Relaxed structures: Fm-3m Cs2SnCl6(111) on P-3m1 SrMg2As2(0001)

1 cell of Cs2SnCl6(111) on 3 of SrMg2As2(0001), with [1-10] along [1-100]; the film is strained by +4.8% and +4.8% in the plane and −2.5% along its normal. The learned potential PET-MAD placed the film on the substrate, for up to three pairs of terminations. DFT then relaxed up to 6 Å on each side of the interface, with the rest of the substrate held and the rest of the film rigid, and the same atoms of each slab alone.

The interface (18 As, 24 Cl, 8 Cs, 18 Mg, 4 Sn and 9 Sr atoms), relaxed in r2SCAN+rVV10:
81
Lattice="0 7.6245 0 -6.603 -3.8122 0 0 0 56" pbc="T T F"
Mg -4.406 -2.538 6.529
Mg -2.205 1.274 6.529
Mg -0.004 5.087 6.529
As -2.204 -1.269 7.115
As -4.405 2.544 7.115
As -0.003 2.544 7.115
Sr -6.602 -3.808 9.126
Sr -4.401 0.004 9.126
Sr -2.2 3.816 9.126
As -4.402 -2.542 11.045
As -2.201 1.271 11.045
As 0 5.083 11.045
Mg -2.201 -1.271 11.851
Mg -4.402 2.541 11.851
Mg 0 2.542 11.851
Mg -4.402 -2.542 13.75
Mg -2.201 1.271 13.75
Mg 0 5.083 13.75
As -2.201 -1.271 14.556
As -4.402 2.541 14.556
As 0 2.542 14.556
Sr -4.402 0 16.495
Sr 0 0 16.495
Sr -2.201 3.812 16.495
As -4.402 -2.542 18.433
As -2.201 1.271 18.433
As 0 5.083 18.433
Mg -2.201 -1.271 19.24
Mg -4.402 2.541 19.24
Mg 0 2.542 19.24
Mg -4.402 -2.542 21.139
Mg -2.201 1.271 21.139
Mg 0 5.083 21.139
As -6.601 -1.271 21.924
As -2.204 -1.272 21.924
As -4.403 2.545 21.924
Sr -4.367 0.024 23.908
Sr -0.039 0.021 23.908
Sr -2.201 3.77 23.909
As -0.002 5.084 25.644
As -4.404 -2.54 25.734
As -2.203 1.273 25.983
Mg -6.524 -1.178 26.675
Mg -4.524 2.565 26.672
Mg -2.161 6.242 26.673
Cl -5.811 -0.839 28.997
Cl -5.175 3.03 28.991
Cl -2.239 5.459 28.996
Cs -2.208 1.282 29.7
Sn -0.006 5.095 30.571
Cs -4.411 -2.528 32.017
Cl -4.576 1.059 32.045
Cl -1.219 3.447 32.044
Cl -0.828 6.97 32.044
Cl -6.428 -2.521 35.014
Cl -3.394 -0.778 35.017
Cl -3.403 3.351 35.016
Cs -0.008 5.101 35.023
Sn -4.41 -2.524 36.416
Cl -5.416 -0.772 37.816
Cs -2.21 1.288 37.807
Cl -5.424 3.352 37.815
Cl -2.389 5.096 37.816
Cs -4.41 -2.524 40.815
Cl -1.202 -0.461 40.808
Cl -4.227 1.292 40.806
Cl -1.193 3.034 40.81
Sn -2.209 1.288 42.209
Cl -3.223 -0.46 43.607
Cl -0.188 1.284 43.608
Cl -3.215 3.041 43.609
Cs -0.009 5.1 43.6
Cl -5.614 -0.444 46.646
Cs -2.205 1.292 46.629
Cl -5.611 3.022 46.646
Cl -2.01 5.103 46.646
Sn -0.009 5.1 48.086
Cs -4.41 -2.523 49.309
Cl -4.589 1.287 49.459
Cl -1.026 3.349 49.457
Cl -1.019 6.855 49.458

The strained slab of Fm-3m Cs2SnCl6(111) alone (24 Cl, 8 Cs and 4 Sn atoms), relaxed in r2SCAN+rVV10:
36
Lattice="0 7.6245 0 -6.603 -3.8122 0 0 0 33.6" pbc="T T F"
Cl -5.594 -0.445 6.653
Cl -5.596 3.061 6.657
Cl -2.026 5.12 6.653
Cs -2.206 1.302 6.808
Sn -0.004 5.118 8.027
Cs -4.412 -2.495 9.476
Cl -4.606 1.304 9.468
Cl -1.006 3.384 9.462
Cl -1.004 6.85 9.47
Cl -6.427 -2.51 12.502
Cl -3.393 -0.767 12.506
Cl -3.401 3.362 12.504
Cs -0.007 5.112 12.511
Sn -4.409 -2.513 13.905
Cl -5.415 -0.761 15.305
Cs -2.209 1.299 15.295
Cl -5.422 3.363 15.303
Cl -2.388 5.107 15.304
Cs -4.409 -2.513 18.303
Cl -1.2 -0.45 18.296
Cl -4.226 1.302 18.295
Cl -1.192 3.045 18.298
Sn -2.208 1.299 19.697
Cl -3.221 -0.449 21.095
Cl -0.187 1.294 21.097
Cl -3.214 3.051 21.097
Cs -0.008 5.111 21.088
Cl -5.613 -0.433 24.134
Cs -2.204 1.303 24.117
Cl -5.61 3.033 24.134
Cl -2.009 5.113 24.134
Sn -0.008 5.111 25.574
Cs -4.408 -2.512 26.798
Cl -4.588 1.298 26.947
Cl -1.025 3.36 26.945
Cl -1.018 6.866 26.946
